Relaxed structures from a DFT study of an N dangling bond (backed by three Ga) near the interface of Al2SiO5 on GaN(0001)

They can include metastable forms and reference structures, such as a clean host or a free molecule. Learned potentials proposed many of the starting structures, and made any amorphous part.

A periodic cell (Al60Ga150H7N150O152Si30, charge +1, net moment 2 μB), relaxed in HSE06:
549
Lattice="11.037 11.47 0 -11.92 11.47 0 0.5053 -0.5656 23.5528" pbc="T T T"
N -4.222 8.573 0.042
N 7.245 8.617 0.029
N 4.124 9.327 0.003
N -10.454 10.141 0.037
N -8.32 12.389 0.045
N 3.146 12.405 0.047
N 0.48 1.664 0.063
N 2.703 3.957 0.107
N -3.39 5.541 0.085
N -1.177 7.834 0.071
N 0.997 10.139 0.064
N -2.083 10.863 0.085
N 9.394 10.875 0.074
N 0.029 13.141 0.069
N 2.266 15.438 0.1
N -1.619 19.327 0.066
N -3.842 17.009 0.247
N 4.947 6.284 0.375
Ga -7.82 7.543 0.526
Ga -3.439 12.191 0.497
Ga 8.028 12.201 0.491
Ga -6.52 12.929 0.499
Ga 4.947 12.968 0.508
Ga -4.357 15.164 0.532
Ga -0.783 3.001 0.65
Ga -1.599 5.999 0.631
Ga -4.772 6.809 0.637
Ga 3.568 7.591 0.604
Ga -5.592 9.825 0.557
Ga 5.868 9.854 0.585
Ga -8.635 10.554 0.596
Ga 2.804 10.588 0.634
Ga 7.142 15.196 0.551
Ga 4.079 15.983 0.589
Ga 1.001 16.777 0.645
Ga -2.004 17.488 0.614
Ga 1.43 5.295 0.653
Ga 0.584 8.336 0.681
Ga -2.533 9.073 0.724
Ga -11.792 11.377 0.714
Ga -0.331 11.39 0.73
Ga -9.669 13.647 0.706
Ga 1.801 13.674 0.703
Ga -1.232 14.478 0.652
Ga -7.438 15.907 0.677
Ga -5.168 18.341 0.655
Ga 0.168 19.812 0.662
Ga -2.968 20.562 0.721
N -3.872 3.737 2.518
N -7.849 7.566 2.526
N -5.615 9.875 2.523
N 5.857 9.884 2.541
N -3.437 12.159 2.479
N 8.036 12.159 2.474
N -6.51 12.905 2.482
N 4.96 12.916 2.486
N -4.319 15.205 2.517
N -0.781 2.979 2.593
N 1.435 5.295 2.599
N -1.646 6.038 2.581
N -4.747 6.804 2.589
N 3.612 7.574 2.578
N 0.567 8.334 2.607
N -2.523 9.097 2.639
N -8.706 10.614 2.555
N 2.76 10.625 2.58
N -11.814 11.376 2.63
N -0.339 11.382 2.644
N -9.621 13.658 2.627
N 1.855 13.667 2.624
N -1.226 14.454 2.595
N -7.412 15.952 2.62
N 4.078 15.969 2.557
N 0.997 16.77 2.591
N -2.081 17.515 2.575
N -5.185 18.292 2.611
N 0.13 19.807 2.591
N -2.967 20.573 2.634
Ga -2.561 2.467 3.176
Ga 2.74 3.987 3.232
Ga -0.333 4.764 3.225
Ga -3.428 5.521 3.19
Ga -6.526 6.29 3.175
Ga 4.95 6.289 3.197
Ga -1.203 7.816 3.245
Ga -4.313 8.588 3.209
Ga 7.17 8.607 3.228
Ga -7.382 9.339 3.178
Ga 4.089 9.355 3.205
Ga -10.461 10.117 3.238
Ga -2.122 10.896 3.23
Ga 9.36 10.901 3.223
Ga -5.191 11.649 3.171
Ga 6.283 11.665 3.177
Ga -8.264 12.389 3.203
Ga 3.208 12.406 3.212
Ga -3.001 13.936 3.179
Ga -6.073 14.68 3.186
Ga 5.4 14.7 3.168
Ga 2.319 15.471 3.203
Ga -0.765 16.238 3.219
Ga -3.861 16.989 3.186
Ga 1.457 18.539 3.234
Ga -1.635 19.294 3.235
Ga 0.532 1.696 3.254
Ga 1.877 7.06 3.264
Ga 1.004 10.119 3.255
Ga 0.091 13.175 3.258
N -2.55 2.463 5.13
N -3.426 5.523 5.145
N -6.527 6.291 5.132
N 4.952 6.293 5.146
N -7.397 9.351 5.141
N -5.192 11.649 5.131
N 6.284 11.654 5.135
N -2.99 13.933 5.132
N -6.078 14.695 5.136
N 5.398 14.701 5.125
N -3.866 16.993 5.141
N 0.542 1.694 5.196
N 2.742 3.987 5.177
N -0.332 4.759 5.166
N 1.871 7.063 5.198
N -1.207 7.829 5.186
N -4.315 8.592 5.159
N 7.163 8.598 5.17
N 4.078 9.356 5.158
N -10.482 10.123 5.183
N 0.992 10.122 5.196
N -2.109 10.889 5.174
N 9.37 10.892 5.166
N -8.281 12.4 5.159
N 3.195 12.404 5.165
N 0.101 13.167 5.2
N 2.308 15.461 5.157
N -0.77 16.231 5.161
N 1.436 18.536 5.177
N -1.646 19.302 5.177
Ga 0.1 -0.091 5.828
Ga 2.314 2.202 5.817
Ga -0.788 2.976 5.789
Ga -3.876 3.736 5.768
Ga 4.516 4.507 5.778
Ga 1.431 5.271 5.81
Ga -1.659 6.037 5.782
Ga -4.766 6.8 5.771
Ga 6.717 6.8 5.772
Ga -7.828 7.57 5.797
Ga 3.647 7.571 5.808
Ga 0.556 8.345 5.84
Ga -2.551 9.1 5.802
Ga 8.934 9.103 5.799
Ga -5.642 9.865 5.792
Ga 5.835 9.872 5.801
Ga -8.714 10.616 5.82
Ga 2.758 10.624 5.831
Ga -0.344 11.383 5.836
Ga -3.433 12.159 5.796
Ga 8.047 12.161 5.795
Ga -6.52 12.918 5.784
Ga 4.956 12.928 5.784
Ga 1.873 13.683 5.816
Ga -1.228 14.449 5.79
Ga -4.313 15.206 5.771
Ga 4.075 15.982 5.773
Ga 0.998 16.745 5.794
Ga -2.096 17.509 5.777
Ga 0.122 19.813 5.825
N -0.783 2.977 7.737
N -3.877 3.733 7.719
N 4.504 4.512 7.727
N -1.649 6.04 7.722
N -4.773 6.801 7.721
N 6.707 6.798 7.719
N -7.831 7.567 7.741
N 3.644 7.566 7.749
N 8.932 9.096 7.748
N -5.65 9.87 7.744
N 5.826 9.871 7.749
N -3.424 12.159 7.744
N 8.055 12.159 7.742
N -6.534 12.929 7.728
N 4.942 12.933 7.729
N -1.222 14.448 7.737
N -4.316 15.204 7.721
N 4.063 15.982 7.724
N 0.996 16.747 7.739
N -2.088 17.51 7.718
N 0.088 -0.096 7.79
N 2.305 2.202 7.781
N 1.433 5.277 7.75
N 0.565 8.361 7.788
N -2.549 9.095 7.753
N -8.728 10.614 7.783
N 2.746 10.618 7.791
N -0.352 11.376 7.798
N 1.864 13.676 7.781
N 0.127 19.829 7.775
Ga -3.429 5.534 8.306
Ga -5.202 11.664 8.35
Ga 6.275 11.669 8.348
Ga -3.867 17.005 8.307
Ga 0.522 1.696 8.389
Ga -2.544 2.475 8.373
Ga 2.751 4.005 8.387
Ga -0.33 4.76 8.357
Ga -6.534 6.282 8.397
Ga 4.946 6.283 8.398
Ga 1.886 7.062 8.394
Ga -1.207 7.825 8.368
Ga -4.325 8.583 8.369
Ga 7.156 8.581 8.359
Ga -7.404 9.329 8.429
Ga 4.068 9.331 8.431
Ga -2.129 10.87 8.424
Ga 9.349 10.87 8.421
Ga -8.277 12.392 8.405
Ga 3.2 12.396 8.412
Ga 0.083 13.168 8.393
Ga -2.982 13.944 8.373
Ga -6.095 14.717 8.357
Ga 5.381 14.719 8.362
Ga 2.312 15.476 8.388
Ga -0.766 16.231 8.352
Ga 1.45 18.531 8.384
Ga -1.644 19.295 8.36
Ga -10.488 10.138 8.464
Ga 0.989 10.14 8.479
N -3.41 5.545 10.231
N -3.849 17.017 10.231
N -2.533 2.491 10.332
N -0.318 4.754 10.303
N 1.887 7.058 10.325
N -1.176 7.811 10.303
N -4.339 8.573 10.312
N 7.141 8.566 10.296
N -5.209 11.696 10.274
N 6.267 11.697 10.271
N -2.971 13.962 10.332
N -6.106 14.736 10.301
N 5.371 14.735 10.307
N -0.753 16.225 10.301
N 1.453 18.527 10.315
N -1.613 19.283 10.297
N 0.5 1.693 10.352
N 2.734 4.006 10.351
N 4.936 6.262 10.354
N -7.407 9.301 10.383
N 4.064 9.302 10.382
N -2.171 10.861 10.398
N 9.305 10.86 10.396
N -8.281 12.39 10.371
N 3.196 12.389 10.379
N 0.062 13.162 10.356
N 2.296 15.474 10.355
N 4.494 17.729 10.354
N -10.504 10.172 10.477
N 0.974 10.17 10.493
Ga -1.654 6.038 10.848
Ga -4.324 15.263 10.847
Ga -2.09 17.508 10.842
Ga 2.285 2.206 10.873
Ga -3.884 3.793 10.852
Ga 1.425 5.3 10.949
Ga -4.764 6.777 10.882
Ga 6.716 6.777 10.884
Ga -5.637 9.889 10.918
Ga 5.842 9.881 10.889
Ga -6.517 12.939 10.931
Ga 4.96 12.939 10.938
Ga 1.844 13.676 10.885
Ga 0.99 16.773 10.946
Ga 0.14 19.794 10.938
Ga -0.783 3.006 10.968
Ga 4.496 4.508 11.021
Ga 0.574 8.324 10.952
Ga -2.568 9.023 11.002
Ga 8.908 9.02 10.993
Ga -0.44 11.408 11.046
Ga 11.04 11.407 11.035
Ga -3.479 12.187 10.959
Ga 7.996 12.187 10.959
Ga -1.219 14.476 10.969
Ga 4.054 15.976 11.035
Ga -7.843 7.522 11.106
Ga 3.633 7.523 11.103
Ga -8.67 10.598 11.094
Ga 2.811 10.599 11.113
H -2.431 8.692 12.492
H -2.9 20.139 12.48
O 5.992 10.31 12.605
O -5.494 10.362 12.634
O 2.229 2.089 12.735
O -3.914 3.826 12.7
O -1.699 5.67 12.692
O -4.64 6.403 12.666
O 1.788 13.55 12.747
O -4.355 15.299 12.695
O -2.13 17.134 12.684
O -5.083 17.876 12.672
O 1.158 5.466 12.843
O 0.923 8.186 12.776
O -3.578 12.554 12.827
O 7.895 12.553 12.829
O -6.467 13.298 12.792
O 5.009 13.29 12.8
O 0.737 16.933 12.843
O 0.519 19.662 12.75
O -0.405 0.38 12.885
O -0.38 3.161 12.874
O 4.15 4.166 12.886
O 3.536 7.084 12.878
O -8.205 10.49 12.867
O 3.277 10.49 12.887
O -0.849 11.843 12.899
O -0.812 14.625 12.873
O 3.709 15.63 12.903
O 3.114 18.548 12.884
Al -4.808 13.734 13.407
Al 6.664 13.732 13.417
Al 0.606 1.778 13.492
Al -0.354 4.834 13.478
Al -3.296 5.431 13.496
Al 0.166 13.239 13.511
Al -0.778 16.3 13.466
Al -3.728 16.904 13.485
Al -8.059 13.725 13.578
Al 3.418 13.713 13.597
Al 2.109 6.684 13.76
Al 1.7 18.13 13.779
Al -2.429 11.654 13.889
Al 9.056 11.654 13.875
O -3.353 10.089 14.019
O 8.128 10.098 14.01
Si -5.036 10.069 14.113
Si 6.443 10.072 14.091
Si 0.526 8.833 14.208
Si 0.102 20.296 14.176
Al -5.134 7.039 14.264
Al 6.362 7.044 14.279
Si 4.251 4.784 14.406
O -10.16 10.217 14.436
Si -8.634 10.827 14.359
Si 2.851 10.819 14.386
Si 3.824 16.239 14.43
O -1.004 8.899 14.533
O 1.321 10.211 14.452
O -1.433 20.374 14.457
O -3.362 7.037 14.606
O -5.555 8.637 14.612
O 5.955 8.646 14.642
O -3.782 18.512 14.592
O -8.462 12.394 14.651
O 3.006 12.389 14.675
O 5.521 5.623 14.824
Al 8.832 8.64 14.834
O 5.104 17.073 14.828
O -2.734 4.489 14.872
Al -2.671 8.635 14.873
O -3.197 15.954 14.867
O 2.907 5.508 15.048
O 1.134 7.547 15.089
O 6.015 11.19 15.138
O -4.799 13.809 15.086
O 6.688 13.869 15.092
O -7.845 14.742 15.103
O 3.651 14.729 15.123
O 2.492 16.974 15.08
O 0.696 19.012 15.072
O 0.771 1.696 15.163
O -5.434 11.147 15.219
O 0.318 13.154 15.181
O -0.737 16.705 15.238
O -0.295 5.249 15.257
O -2.232 12.21 15.474
O 9.285 12.205 15.461
O -7.954 10.297 15.814
O 3.541 10.287 15.835
Si -1.721 4.759 16.018
Si -2.164 16.213 15.998
Al 0.078 6.766 16.439
O -2.976 9.198 16.443
O 8.644 9.22 16.419
Al -0.349 18.209 16.424
Al 1.027 0.796 16.546
Al -6.385 11.138 16.636
Al 5.162 11.099 16.63
Al 0.611 12.299 16.586
Si -5.249 13.883 16.573
Si 6.231 13.905 16.579
Al 3.187 13.833 16.701
Al -8.353 13.864 16.678
O -1.389 3.364 16.834
O -6.642 12.997 16.839
O 4.872 12.978 16.826
O -1.838 14.832 16.821
O 1.744 3.492 16.891
Al 2.725 5.034 16.872
O -10.746 10.553 16.874
O 0.759 10.581 16.894
O 1.29 14.968 16.919
Al 2.312 16.474 16.943
O -2.215 17.571 16.927
O -1.784 6.113 16.951
Al -2.459 12.798 17.028
Al 9.042 12.829 16.996
O 6.121 15.345 17.24
O -5.348 15.355 17.164
Al -8.879 10.615 17.35
O -9.263 12.432 17.27
O 2.241 12.445 17.305
O 1.454 6.174 17.407
O -0.321 8.156 17.426
Al 2.652 10.64 17.389
O 1.017 17.64 17.404
O -0.783 19.592 17.41
O 3.89 6.668 17.516
O 6.764 6.827 17.517
O 7.343 13.095 17.54
O -4.162 13.117 17.591
Al 0.222 3.228 17.655
O 3.943 3.896 17.689
O 6.545 10.175 17.728
Al -0.241 14.719 17.663
O 3.521 15.293 17.745
O 3.437 17.997 17.659
O -4.779 6.755 17.79
Si 8.143 9.713 17.814
O -0.184 1.382 17.86
Si -3.337 9.685 17.885
O -4.937 10.153 17.927
O -0.632 12.868 17.882
Si 0.391 9.432 17.992
Si -0.068 20.864 17.972
Al -3.467 18.237 18.149
Al -3.045 6.72 18.236
Si 5.35 6.987 18.235
O 2.024 9.055 18.199
O -7.317 10.755 18.176
O 4.213 10.808 18.2
O -2.529 11.168 18.209
O 8.927 11.191 18.23
O 1.568 20.494 18.161
Al 2.439 7.323 18.395
Al 1.981 18.764 18.433
Si -6.196 6.79 18.52
Al -6.425 15.545 18.485
Al 5.06 15.474 18.607
O -3.005 8.415 18.847
O 8.404 8.451 18.813
O -0.151 4.091 19.111
O 5.041 8.311 19.099
Al -6.179 9.859 19.134
O -0.603 15.658 19.076
Al 5.457 10.064 19.186
O -0.227 10.216 19.227
Al 10.315 11.615 19.245
O -0.68 21.653 19.205
O -2.628 5.299 19.268
O 5.41 5.667 19.296
O -6.639 8.177 19.268
Al -1.182 11.633 19.263
O -3.108 16.841 19.27
Al 7.106 13.188 19.397
O -2.71 14.098 19.441
O -2.308 2.544 19.482
Al -4.363 13.408 19.467
Si -1.687 4.086 19.649
Si -2.121 15.645 19.647
O 4.881 16.977 19.563
O 5.75 14.25 19.659
O -5.788 14.423 19.666
O 2.207 6.917 20.011
O 6.642 11.537 19.969
O 1.665 18.447 20.054
O -4.433 11.842 20.272
O -0.777 0.905 20.893
O -5.992 10.031 20.924
O -1.23 12.419 20.899
Al 5.594 6.038 21.005
O 5.352 9.993 21.062
O 1.429 2.577 21.331
O -1.3 3.829 21.277
O 2.392 4.713 21.337
O -2.043 7.219 21.317
O -5.11 7.47 21.32
O 6.367 7.541 21.318
O -8.48 9.125 21.346
O -10.165 11.11 21.3
O 1.298 11.103 21.332
O 0.992 14.05 21.33
O -1.721 15.354 21.267
O 1.914 16.199 21.322
O -2.482 18.807 21.301
O 2.917 9.033 21.396
O -3.368 9.767 21.375
O 8.049 9.865 21.35
O 7.232 13.429 21.352
O -7.343 13.891 21.448
O -4.221 13.982 21.378
O 4.177 14.071 21.437
Al -2.026 2.154 21.517
Al -5.819 5.857 21.522
O 0.42 6.056 21.488
Si 2.405 6.347 21.501
Al -6.828 8.448 21.527
O 0.247 8.643 21.462
Si -4.598 10.781 21.467
Si 6.751 10.792 21.475
Al -2.474 13.704 21.517
Si 5.807 14.391 21.522
O 6.255 15.935 21.504
O -0.082 17.524 21.5
Si 1.978 17.829 21.503
O 3.616 18.168 21.532
O -0.146 20.121 21.456
Al 0.505 4.224 21.608
O 4.079 6.702 21.586
Si -5.798 14.482 21.589
Al 0.062 15.719 21.61
Al -3.514 8.065 21.693
Al 7.963 8.148 21.678
Al 4.58 8.488 21.662
O -5.808 16.09 21.732
Al 0.838 0.995 21.759
Al 3.076 3.172 21.815
Si -9.909 9.613 21.814
Si 1.514 9.602 21.846
Al 0.385 12.477 21.763
Al 2.625 14.675 21.809
Si -0.564 7.303 21.877
Si -1.001 18.806 21.866
H -2.923 4.995 22.619
H -1.584 10.217 22.621
H 9.902 10.235 22.61
H 3.596 11.84 22.582
H -7.862 11.852 22.579
N -4.706 11.108 23.243
N 6.733 11.121 23.253
N -1.997 1.935 23.42
N 2.323 6.528 23.395
N -2.447 13.403 23.415
N 5.886 14.156 23.426
N 1.892 18.001 23.383
N 0.229 4.176 23.529
N -5.991 5.711 23.536
N -6.812 8.753 23.477
N -5.636 14.151 23.463
N -0.208 15.647 23.532
